Relaxed structures: AgNb on amorphous ZrO2

The learned potential PET-MAD made the oxide and the electrode by melting and quenching. DFT then relaxed the atoms toward forces of 0.1 eV/Å.

A periodic stack of oxide and electrode (Ag35Nb34O84Zr42), relaxed in r2SCAN:
195
Lattice="10.5 0 0 0 10.5 0 0 0 26.7885" pbc="T T T"
O 8.772 0.759 0.029
Zr 4.344 8.948 0.126
Zr 3.479 2.24 0.236
O 6.981 5.062 0.2
Zr 1.36 5.905 0.226
O 3.587 0.196 0.905
Zr 10.245 2.227 0.944
Zr 9.492 9.188 0.947
O 0.543 7.586 1.041
O 0.77 4.099 1.079
O 8.163 7.441 1.056
Zr 6.921 1.039 1.159
O 5.309 2.575 1.318
O 0.404 0.203 1.452
O 8.115 2.748 1.584
O 5.405 8.228 1.696
O 5.103 5.409 1.947
O 7.736 9.812 1.857
Zr 7.057 4.432 2.119
O 2.837 8.571 2.109
O 2.701 2.302 2.172
O 2.305 5.85 2.152
Zr 2.204 0.012 2.471
Zr 4.04 7.004 2.797
Zr 7.264 8.003 2.786
O 10.475 2.506 2.985
O 9.484 8.314 3.045
O 6.08 0.845 3.08
Zr 0.959 7.443 3.072
Zr 1.469 3.986 3.163
O 7.891 5.945 3.203
Zr 4.55 2.337 3.389
O 0.172 5.578 3.619
O 6.216 3.671 3.824
O 1.077 9.456 3.824
O 5.612 7.359 4.046
O 8.772 0.59 4.069
O 3.309 0.679 4.085
O 3.385 3.912 4.129
O 2.647 7.154 4.327
Zr 6.838 0.494 4.936
Zr 9.089 5.965 4.917
O 7.678 8.833 4.866
Zr 9.847 9.509 4.909
Zr 9.795 2.18 5.003
O 1.099 3.264 5.101
O 5.216 1.873 5.347
O 8.878 4.071 5.266
O 0.025 7.509 5.444
Zr 6.606 3.756 5.813
O 7.201 5.956 5.905
O 5.444 9.79 5.935
O 10.458 0.572 5.97
O 7.729 1.978 5.991
Zr 6.048 7.733 5.994
Zr 3.626 0.363 6.09
Zr 2.948 3.768 6.173
Zr 2.204 7.381 6.264
O 4.227 7.26 6.487
O 2.391 9.389 6.532
O 4.884 4.258 6.574
O 2.006 5.409 6.748
O 2.864 1.944 7.005
Ag 10.02 4.364 8.045
Ag 7.45 5.673 8.421
Ag 4.734 6.428 8.502
Ag 9.751 7.253 8.609
Ag 7.025 8.47 8.818
Ag 6.918 0.766 8.873
Ag 1.655 8.935 8.914
Ag 1.786 6.078 9.026
Ag 4.403 9.484 8.967
Ag 9.494 9.988 9.068
Ag 1.758 1.196 9.225
Ag 9.482 2.222 9.838
Ag 4.509 1.602 9.98
Ag 6.792 3.399 9.973
Ag 1.39 3.727 10.271
Nb 4.201 4.558 10.576
Ag 9.258 5.111 10.56
Nb 6.249 6.264 10.964
Nb 3.461 7.216 10.957
Nb 0.617 7.719 11.201
Nb 8.291 7.847 11.327
Ag 7.988 0.336 11.415
Ag 5.664 9.322 11.368
Nb 2.857 9.976 11.533
Nb 0.369 0.136 11.657
Ag 2.965 2.449 12.257
Ag 5.79 1.86 12.539
Ag 10.447 3.248 12.529
Nb 2.198 5.492 12.618
Ag 7.67 3.946 12.654
Nb 4.888 4.85 13.03
Nb 9.915 6.124 13.109
Nb 4.482 7.739 13.465
Nb 1.734 8.409 13.483
Nb 9.445 9.033 13.539
Nb 7.278 6.675 13.657
Nb 8.875 1.391 13.894
Nb 6.724 9.795 13.889
Nb 1.313 0.868 13.972
Nb 4.066 0.077 14.064
Ag 1.194 3.973 14.882
Ag 3.956 3.009 15.033
Nb 3.368 6.069 15.131
Nb 8.803 4.498 15.184
Nb 6.865 2.284 15.468
Ag 0.625 6.839 15.497
Nb 8.408 7.638 15.745
Ag 6.006 5.001 15.846
Nb 5.495 8.213 15.928
Nb 2.801 8.976 16.005
Nb 0.085 9.743 15.951
Nb 7.88 10.328 16.213
Nb 9.827 2.179 16.28
Nb 2.057 1.408 16.401
Nb 4.966 0.46 16.517
Ag 2.526 4.323 17.353
Ag 10.313 5.252 17.573
Ag 8.007 3.79 17.813
Ag 4.519 6.226 17.897
Ag 7.274 6.472 17.859
Ag 1.844 7.106 18.037
Nb 9.733 8.263 18.274
Nb 6.488 1.538 18.45
Nb 1.226 10.24 18.421
Nb 8.958 0.563 18.638
Ag 3.558 1.953 18.575
Ag 0.627 2.764 18.717
Ag 3.916 8.795 18.697
Nb 6.694 9.278 18.729
O 6.535 3.132 19.84
O 5.745 0.286 20.076
O 9.794 7.473 20.15
O 4.955 5.488 20.344
O 8.505 5.175 20.408
O 1.686 10.366 20.407
O 8.584 1.313 20.584
O 7.145 8.562 20.617
Zr 0.001 5.563 20.712
Zr 6.864 6.51 20.662
O 3.652 2.014 20.905
O 0.076 3.383 21.01
O 1.58 6.854 21.038
Zr 0.586 8.789 21.148
Zr 8.265 3.214 21.191
Zr 5.061 3.534 21.202
Zr 3.597 6.817 21.17
Zr 3.745 10.405 21.182
Zr 7.267 0.008 21.506
Zr 1.836 2.679 21.793
O 2.912 4.43 21.803
O 9.29 9.587 21.874
O 5.493 7.357 21.971
O 6.717 4.748 22.062
O 6.653 2.224 22.207
O 2.867 8.734 22.202
O 5.271 10.361 22.57
O 2.245 0.9 22.749
O 10.215 5.517 22.657
O 8.796 3.041 23.328
O 4.659 3.308 23.308
O 3.575 6.53 23.328
O 0.465 8.225 23.287
O 7.609 0.012 23.775
O 1.516 3.28 23.794
Zr 9.158 9.05 23.826
Zr 6.678 3.819 23.863
Zr 3.213 4.591 24.003
Zr 5.6 7.356 23.97
O 7.626 7.661 23.956
Zr 2.248 7.944 24.091
O 10.251 0.356 24.369
Zr 10.101 4.601 24.4
Zr 5.527 0.483 24.488
O 8.079 5.122 24.588
O 5.329 5.337 24.612
Zr 1.741 0.833 24.709
O 4.54 8.937 24.703
Zr 8.724 1.583 24.868
O 1.661 5.9 24.88
O 6.706 2.143 25.143
O 3.803 1.334 25.168
O 2.102 9.471 25.364
O 9.773 3.002 25.791
O 9.271 8.545 25.826
Zr 8.104 6.708 25.983
O 9.975 5.806 26.087
O 6.005 7.325 26.064
O 3.514 4.179 26.166
O 1.542 1.85 26.468
O 5.911 10.39 26.465
Zr 5.009 5.617 26.705
O 3.418 7.008 26.659

A periodic stack of oxide and electrode (Ag35Nb34O84Zr42), relaxed in r2SCAN:
195
Lattice="10.5 0 0 0 10.5 0 0 0 27.4143" pbc="T T T"
Zr 7.469 5.775 0.189
O 6.391 10 0.275
Zr 7.663 1.231 0.378
Zr 2.596 3.32 0.387
O 3.559 1.48 0.542
Zr 9.905 3.624 0.583
O 1.103 4.955 0.881
O 3.473 6.698 1.242
O 0.857 2.406 1.427
O 0.706 7.548 1.368
Zr 9.632 9.075 1.4
O 8.249 3.063 1.557
O 9.192 5.405 1.717
Zr 2.569 8.738 1.697
O 3.91 3.695 1.924
O 6.277 1.457 1.972
O 6.446 5.373 1.998
O 0.945 9.998 2.032
O 8.951 0.485 2.208
O 3.972 10.099 2.419
Zr 4.378 1.675 2.53
Zr 4.445 5.619 2.683
O 8.556 8.094 2.672
Zr 0.535 5.98 2.788
Zr 0.413 1.203 3.051
Zr 7.965 4.55 3.183
O 2.424 1.737 3.509
O 2.283 5.298 3.629
O 2.875 8.088 3.56
O 6.521 9.846 3.646
O 5.276 7.192 3.724
Zr 7.553 1.165 3.757
O 6.651 3.197 3.868
O 9.378 2.338 3.956
O 9.851 4.916 4.115
Zr 4.678 9.216 4.213
O 0.329 7.38 4.274
O 4.784 1.199 4.526
Zr 7.704 8.374 4.457
O 4.65 4.712 4.604
O 7.606 6.138 4.703
O 8.703 10.161 4.794
O 0.748 0.461 5.01
Zr 2.692 1.239 5.422
Zr 2.01 7.793 5.424
Zr 2.625 4.59 5.533
O 3.242 9.72 5.556
Zr 5.76 3.039 5.743
O 1.217 3.054 5.699
Zr 5.597 6.313 5.735
O 7.493 1.927 5.8
Zr 9.609 6.106 5.814
O 6.002 8.341 5.796
Zr 9.625 2.701 5.99
O 3.568 6.557 6.08
O 3.707 2.881 6.203
O 1.124 5.926 6.214
O 8.875 7.992 6.198
Zr 9.918 9.9 6.375
O 9.142 4.435 6.77
O 6.149 4.672 6.751
O 1.004 8.805 6.758
O 9.823 1.204 7.239
Ag 1.584 3.521 8.176
Ag 6.001 8.779 8.358
Ag 3.555 7.443 8.496
Ag 0.998 6.221 8.598
Ag 8.795 8.486 8.955
Ag 1.095 9.104 9.065
Ag 3.578 10.39 9.08
Ag 6.076 1.018 9.197
Ag 8.86 0.972 9.317
Ag 6.426 3.781 9.658
Ag 1.212 1.404 9.778
Ag 3.789 2.728 9.806
Ag 9.266 3.885 9.774
Ag 4.209 5.522 10.371
Nb 6.902 6.656 10.543
Ag 9.717 6.548 10.738
Nb 1.495 4.463 10.808
Nb 4.525 8.383 10.969
Nb 1.948 7.308 11.115
Nb 7.063 9.3 11.089
Nb 9.861 9.77 11.389
Nb 7.528 1.659 11.7
Nb 2.085 10.089 11.737
Ag 4.714 0.864 11.782
Nb 10.201 2.298 12.01
Nb 5.157 3.786 12.35
Nb 7.849 4.5 12.359
Nb 2.414 2.824 12.511
Nb 5.555 6.756 12.942
Nb 0.159 5.145 13.015
Nb 8.217 7.457 13.01
Nb 2.905 5.792 13.077
Nb 0.52 8.138 13.277
Nb 3.225 8.906 13.601
Nb 5.955 9.643 13.658
Nb 8.61 10.386 13.68
Ag 0.792 0.606 14.059
Nb 6.321 2.073 14.171
Nb 8.996 2.775 14.349
Nb 3.544 1.419 14.383
Nb 1.123 3.486 14.931
Nb 6.558 4.973 14.88
Nb 3.921 4.278 15.048
Nb 9.08 5.691 15.071
Ag 1.399 6.48 15.406
Nb 4.283 7.387 15.411
Nb 6.958 7.789 15.596
Ag 9.642 8.714 15.713
Ag 1.851 9.463 16.03
Nb 4.827 10.134 16.038
Nb 7.467 0.368 16.117
Nb 9.905 1.283 16.511
Nb 5.269 2.388 16.593
Nb 8.031 3.324 16.667
Ag 2.257 2.082 17.076
Ag 0.112 4.374 17.525
Ag 5.517 5.731 17.477
Ag 2.711 5.538 17.6
Ag 8.35 6.245 17.864
Ag 0.445 7.458 17.906
Ag 3.26 8.256 18.119
Ag 6.126 8.622 18.141
Ag 8.906 9.592 18.348
Ag 1.13 10.394 18.616
Ag 4.006 0.628 18.688
Ag 6.88 1.127 18.75
Ag 4.031 3.499 18.84
Ag 9.543 2.164 19.125
Ag 6.901 3.986 19.069
O 5.121 9.283 20.319
O 8.566 8.414 20.386
O 1.516 4.991 20.547
O 6.542 2.894 21.04
O 2.069 8.054 21.006
Zr 10.421 8.221 21.092
O 9.482 3.137 21.304
O 4.245 4.594 21.252
Zr 2.995 6.121 21.25
Zr 6.88 8.992 21.28
O 10.441 10.188 21.422
Zr 3.603 9.368 21.678
Zr 4.71 2.787 21.786
O 3.506 1.058 21.947
O 9.764 6.238 21.901
Zr 0.294 4.466 21.965
O 7.697 0.081 22.234
O 4.286 7.427 22.245
Zr 7.844 3.126 22.543
O 7.1 7.45 22.565
O 5.394 9.596 22.9
O 2.042 5.878 23.127
O 10.207 8.418 23.216
Zr 9.592 10.385 23.208
O 2.272 9.665 23.316
O 6.035 2.26 23.44
O 1.287 3.206 23.452
O 6.979 4.691 23.593
Zr 2.478 1.172 23.725
O 3.824 3.281 23.713
O 9.409 4.265 23.695
Zr 8.643 6.278 23.701
O 8.553 1.755 23.902
Zr 5.472 7.593 23.931
Zr 6.559 0.371 24.115
O 0.481 0.929 24.341
Zr 1.528 7.884 24.414
Zr 2.501 4.512 24.672
O 8.173 9.768 24.7
O 10.394 6.461 24.804
Zr 10.115 2.723 24.893
O 4.754 5.765 24.858
O 3.572 7.97 24.883
Zr 5.625 3.823 25.007
O 3.764 0.823 25.117
O 7.386 7.089 25.06
O 5.725 9.287 25.331
O 2.177 6.108 26.013
O 6.31 1.468 26.05
O 1.208 3.408 26.093
O 0.887 8.413 26.152
O 3.802 3.893 26.298
Zr 7.481 8.763 26.386
O 9.191 2.235 26.649
O 6.648 4.318 26.59
O 9.293 5.009 26.612
Zr 4.021 6.991 26.632
Zr 4.647 0.122 26.791
Zr 0.243 6.519 26.843
O 6.005 7.148 27.202
O 3.585 8.941 27.34
O 8.846 10.1 27.251
O 8.841 7.507 27.4

A periodic stack of oxide and electrode (Ag35Nb34O84Zr42), relaxed in r2SCAN:
195
Lattice="10.5 0 0 0 10.5 0 0 0 26.8035" pbc="T T T"
O 2.424 2.366 0.032
Zr 7.083 9.659 0.036
Zr 3.415 4.312 0.117
O 5.235 5.498 0.127
Zr 7.015 2.305 0.304
O 8.899 3.567 0.273
O 1.198 8.388 0.422
O 0.339 1.009 0.778
O 9.145 9.058 0.872
O 2.467 5.843 1.022
O 5.586 0.49 1.137
O 8.125 0.795 1.076
O 2.829 0.033 1.227
O 7.531 6.112 1.293
Zr 5.512 6.954 1.519
O 10.217 6.086 1.619
O 0.775 3.57 1.689
O 4.118 8.392 1.76
O 6.765 8.613 1.978
Zr 2.041 1.866 2.093
O 6.828 3.323 2.064
O 3.492 3.681 2.21
Zr 1.98 8.871 2.213
Zr 9.213 4.117 2.308
Zr 9.552 0.299 2.425
Zr 8.743 7.448 2.41
Zr 1.821 5.063 2.927
Zr 5.001 9.956 2.963
O 1.174 0.251 3.075
O 10.343 8.74 3.101
O 3.768 1.218 3.236
O 9.501 2.29 3.235
Zr 5.251 2.729 3.182
O 1.976 7.097 3.292
O 5.41 6.354 3.375
O 8.318 5.486 3.485
O 6.195 1.047 3.808
O 3.246 9.299 4.018
O 0.071 4.653 4.057
O 8.602 10.363 4.13
O 1.84 2.599 4.193
O 8.371 7.677 4.515
O 5.907 9.166 4.705
O 2.659 5.228 4.838
Zr 2.269 0.469 4.946
O 5.212 3.648 4.88
Zr 5.982 7.154 5.061
Zr 10.467 2.779 5.241
Zr 2.421 7.37 5.236
Zr 9.141 5.778 5.293
Zr 9.949 9.107 5.272
Zr 7.128 0.153 5.484
O 0.247 0.796 5.544
O 0.216 7.059 5.684
O 1.544 9.181 5.844
Zr 3.142 3.57 6.021
O 8.838 3.857 5.985
O 4.252 7.22 5.969
O 3.435 1.529 6.139
O 7.091 5.794 6.084
O 6.993 1.901 6.42
Zr 6.502 3.831 6.52
O 8.524 9.585 6.561
O 1.252 3.468 6.671
O 4.625 4.056 7.315
Ag 4.605 0.519 7.832
Ag 1.805 9.274 8.213
Ag 0.303 6.788 8.277
Ag 7.75 1.872 8.749
Ag 9.504 10.012 8.732
Ag 8.606 4.536 8.86
Ag 8.138 7.323 8.87
Ag 0.823 4.061 9.02
Ag 6.708 9.72 9.099
Ag 3.31 5.213 9.265
Ag 5.3 7.296 9.336
Ag 5.886 4.263 9.552
Ag 2.81 2.22 10.036
Ag 3.886 9.71 10.072
Ag 5.551 1.414 10.438
Ag 2.06 7.526 10.364
Ag 1.108 10.446 10.608
Nb 10.022 5.995 10.939
Nb 8.548 0.755 11.344
Nb 9.194 8.711 11.282
Nb 7.856 3.24 11.355
Nb 7.331 6.04 11.389
Nb 0.262 2.72 11.593
Nb 1.939 4.87 11.818
Nb 4.522 6.108 11.886
Ag 6.26 9.216 11.869
Nb 4.449 3.443 12.17
Ag 3.33 8.644 12.554
Nb 3.22 1.057 12.747
Nb 0.639 7.686 12.965
Nb 6.299 1.554 13.237
Nb 0.622 0.174 13.299
Nb 9.707 4.742 13.318
Nb 8.459 7.263 13.534
Nb 6.669 4.516 13.758
Nb 8.988 2.332 13.937
Nb 5.748 7.333 13.944
Nb 8.354 10.012 13.97
Nb 1.632 2.908 14.074
Nb 3.596 5.397 14.243
Ag 4.942 9.91 14.46
Nb 2.037 8.955 15.001
Nb 4.833 2.936 15.058
Ag 0.999 5.9 15.138
Nb 2.766 0.977 15.594
Nb 0.03 0.825 15.772
Nb 9.82 8.437 15.751
Nb 8.586 5.809 16.06
Ag 6.575 0.759 16.17
Nb 5.984 5.84 16.151
Nb 7.03 8.387 16.151
Nb 7.734 3.26 16.328
Nb 10.392 3.498 16.576
Ag 2.7 3.985 16.582
Ag 3.18 6.799 16.849
Ag 4.134 9.341 17.127
Ag 1.159 8.845 17.806
Ag 8.895 10.404 17.808
Nb 0.263 6.047 17.895
Ag 4.325 1.503 17.966
Ag 5.038 4.181 18.087
Ag 1.517 1.035 18.216
Nb 8.627 7.558 18.447
Ag 5.609 7.053 18.656
Ag 6.379 9.718 18.706
Ag 6.962 1.94 18.788
Nb 7.885 4.872 18.885
Ag 9.61 2.291 18.98
Ag 1.546 3.599 19.029
O 1.122 6.039 19.708
O 3.47 4.508 20.167
O 3.77 7.975 20.189
O 1.681 9.98 20.188
O 4.298 1.494 20.45
O 9.259 8.504 20.411
O 6.443 4.266 20.474
Zr 3.711 10.002 20.485
Zr 2.827 6.393 20.747
O 8.949 4.831 20.893
Zr 10.085 6.617 20.977
Zr 10.421 10.28 21.039
Zr 4.585 3.294 21.204
O 5.547 9.628 21.517
Zr 7.294 8.63 21.556
Zr 10.074 3.223 21.704
O 0.761 1.63 21.806
O 1.321 7.485 21.915
O 5.949 6.742 21.967
Zr 7.248 5.19 22.103
O 8.489 10.274 22.222
O 0.7 4.807 22.288
O 8.614 7.017 22.516
O 3.209 10.145 22.524
O 3.408 5.69 22.567
O 3.296 2.9 22.826
O 8.611 2.821 22.941
O 5.672 4.135 22.903
O 0.616 9.945 22.912
O 6.15 1.34 23.199
Zr 1.965 1.105 23.449
O 6.766 8.753 23.576
Zr 5.051 9.958 23.608
Zr 4.917 6.362 23.722
Zr 1.816 8.39 23.705
Zr 8.138 0.998 23.842
Zr 2.055 4.576 23.834
O 3.948 8.098 23.855
O 1.147 2.764 24.332
O 6.938 5.973 24.257
Zr 5.214 2.791 24.41
O 3.928 1.121 24.536
Zr 8.396 7.7 24.53
O 1.895 6.543 24.662
O 3.945 4.553 24.879
O 0.015 8.137 24.93
O 1.83 10.204 25.103
O 9.793 1.299 25.211
O 8.547 9.668 25.188
O 6.886 3.574 25.418
O 6.883 0.962 25.556
O 9.267 6.07 25.655
O 5.131 9.603 25.745
O 1.334 4.563 25.948
O 7.077 7.671 26.144
Zr 10.431 9.919 26.092
Zr 7.418 5.385 26.229
Zr 0.325 2.735 26.324
Zr 4.007 0.593 26.548
Zr 0.679 6.528 26.456
O 4.896 2.578 26.586

A periodic stack of oxide and electrode (Ag35Nb34O84Zr42), relaxed in r2SCAN:
195
Lattice="10.5 0 0 0 10.5 0 0 0 26.8733" pbc="T T T"
O 8.69 2.802 0.124
Zr 7.783 5.048 0.079
Zr 6.799 1.511 0.176
Zr 4.091 6.167 0.226
O 8.237 10.296 0.232
Zr 4.105 9.669 0.386
O 2.256 5.682 0.714
O 10.498 1.097 1.043
O 8.32 7.032 1.146
O 0.357 3.673 1.228
O 3.522 7.945 1.34
O 0.091 8.855 1.352
O 2.696 0.188 1.517
O 5.157 0.85 1.461
O 5.855 8.822 1.691
O 2.972 3.407 1.894
O 5.203 5.882 1.942
O 0.261 6.339 1.949
O 7.929 4.375 2.019
O 7.494 1.548 2.172
Zr 9.237 2.65 2.154
Zr 1.564 4.737 2.517
Zr 0.906 10.43 2.547
Zr 3.677 1.795 2.682
Zr 9.412 7.536 2.903
Zr 6.592 10.368 3.004
Zr 4.544 7.587 3.101
O 8.358 9.339 3.192
Zr 6.455 4.823 3.312
O 10.011 1.204 3.567
O 2.777 6.249 3.613
O 5.038 3.347 3.714
O 10.21 3.803 3.655
O 2.075 1.176 3.822
O 7.869 6.416 3.889
O 4.936 0.762 4.126
O 0.339 9.029 4.05
O 3.24 8.715 4.301
O 5.841 8.774 4.294
O 2.202 3.775 4.507
O 5.314 6.123 4.605
O 10.45 6.487 4.604
O 7.472 3.699 4.737
O 7.451 0.774 4.837
Zr 0.663 2.399 4.943
Zr 1.711 7.511 5.006
Zr 9.16 10.237 5.036
Zr 9.146 4.964 5.232
Zr 5.938 2.245 5.337
Zr 3.691 4.879 5.271
Zr 6.876 7.412 5.689
Zr 4.503 9.739 5.781
O 8.395 8.663 5.982
O 10.464 0.857 6.108
O 4.806 3.637 6.343
O 10.272 3.709 6.255
O 2.639 6.239 6.274
O 7.852 5.858 6.463
O 5.265 0.837 6.677
O 5.376 8.26 6.758
Ag 1.686 10.002 7.228
Ag 2.003 7.523 8.345
Ag 8.688 8.84 8.367
Ag 9.776 3.636 8.485
Ag 9.724 0.898 8.557
Ag 7.57 5.412 8.615
Ag 4.699 2.619 8.735
Ag 3.372 5.017 8.74
Ag 6.364 0.184 8.933
Ag 10.101 6.47 8.896
Ag 6.134 7.771 9.029
Ag 3.604 9.581 9.203
Ag 1.885 1.656 9.463
Ag 7.406 2.706 9.573
Ag 1.168 4.35 10.198
Nb 0.705 9.49 10.229
Ag 5.732 5.022 10.501
Ag 3.832 7.073 10.495
Ag 4.29 0.993 10.948
Nb 8.427 10.301 10.945
Nb 8.419 7.607 10.984
Nb 8.808 4.914 11.119
Ag 3.481 3.523 11.256
Nb 9.95 2.175 11.364
Nb 0.888 6.928 11.367
Ag 5.707 9.104 11.391
Nb 6.987 1.518 12.207
Nb 2.815 8.984 12.291
Nb 1.673 1.243 12.469
Nb 10.301 9.268 12.668
Ag 5.932 3.984 13.029
Nb 0.932 4.528 13.047
Nb 3.43 5.742 12.98
Nb 6.172 6.658 12.995
Nb 9.013 6.665 13.44
Nb 8.779 3.652 13.513
Nb 4.503 0.205 13.615
Nb 7.23 9.312 13.742
Nb 9.208 0.904 14.023
Nb 3.594 2.8 14.011
Nb 1.308 7.27 14.114
Nb 4.143 7.877 14.639
Nb 6.436 1.76 14.771
Nb 1.888 10.173 14.77
Ag 0.904 2.559 15.021
Nb 9.625 8.686 15.303
Nb 7.604 4.918 15.5
Nb 5.027 5.294 15.555
Nb 2.432 4.969 15.659
Nb 10.296 5.432 15.735
Nb 6.778 7.53 15.829
Nb 5.207 9.868 16.114
Ag 8.886 2.569 16.297
Ag 3.446 1.911 16.639
Nb 7.856 10.436 16.635
Nb 1.422 8.1 16.683
Nb 0.181 0.384 16.766
Ag 6.165 2.971 17.319
Ag 4.063 7.283 17.535
Ag 8.932 7.032 17.597
Ag 1.065 3.147 17.778
Ag 2.872 10.043 18.014
Ag 6.383 5.685 18.131
Ag 3.762 4.429 18.166
Ag 8.972 4.383 18.249
Ag 1.109 5.837 18.348
Nb 10.124 9.259 18.478
Ag 5.406 0.636 18.575
Ag 6.768 8.644 18.556
O 7.61 2.012 20.307
O 0.904 2.603 20.339
O 7.722 5.428 20.329
O 0.602 9.567 20.272
O 3.142 0.782 20.681
O 0.353 6.167 20.741
O 5.438 7.591 20.73
Zr 7.81 0.066 20.78
O 5.848 10.298 20.825
O 5.021 3.891 20.889
O 2.922 7.605 20.875
Zr 7.094 3.668 21.139
Zr 1.063 0.852 21.241
Zr 4.198 6.011 21.334
Zr 7.345 7.065 21.287
Zr 0.536 4.309 21.359
Zr 0.984 7.962 21.416
Zr 4.137 9.442 21.435
O 8.642 8.662 21.546
Zr 3.728 2.488 21.718
O 2.634 4.488 21.752
O 9.605 0.85 21.9
O 9.084 3.846 22.17
O 2.27 9.473 22.55
O 5.927 5.92 22.553
O 1.897 1.959 22.795
O 4.408 0.893 22.959
O 6.759 2.872 22.957
O 7.393 10.471 22.953
O 8.378 6.689 23.143
O 0.659 4.98 23.316
O 3.52 6.597 23.255
O 0.35 8.09 23.34
O 4.867 8.755 23.27
Zr 8.594 1.735 23.485
O 3.976 3.335 23.617
Zr 8.889 8.796 23.671
Zr 9.222 5.059 23.99
Zr 2.553 4.896 24.07
Zr 5.726 10.449 24.264
Zr 5.553 6.935 24.361
Zr 2.485 8.366 24.393
O 9.462 0.054 24.546
Zr 2.866 1.574 24.636
O 9.71 2.999 24.571
O 6.99 8.493 24.651
Zr 5.748 3.407 24.773
O 7.404 4.707 24.871
O 7.127 1.56 25.006
O 1.832 6.469 25.223
O 3.436 10.126 25.215
O 4.511 5.178 25.253
O 2.04 3.418 25.424
O 1.136 1.034 25.642
O 4.73 1.778 25.556
O 4.164 7.779 25.72
O 9.317 8.192 25.799
O 9.719 5.422 26.036
O 1.353 8.766 26.038
Zr 0.275 2.772 26.306
O 5.889 10.031 26.28
O 6.381 6.589 26.362
Zr 10.252 10.079 26.421
Zr 0.535 6.946 26.845
Zr 7.409 8.452 26.813
O 6.223 3.546 26.85
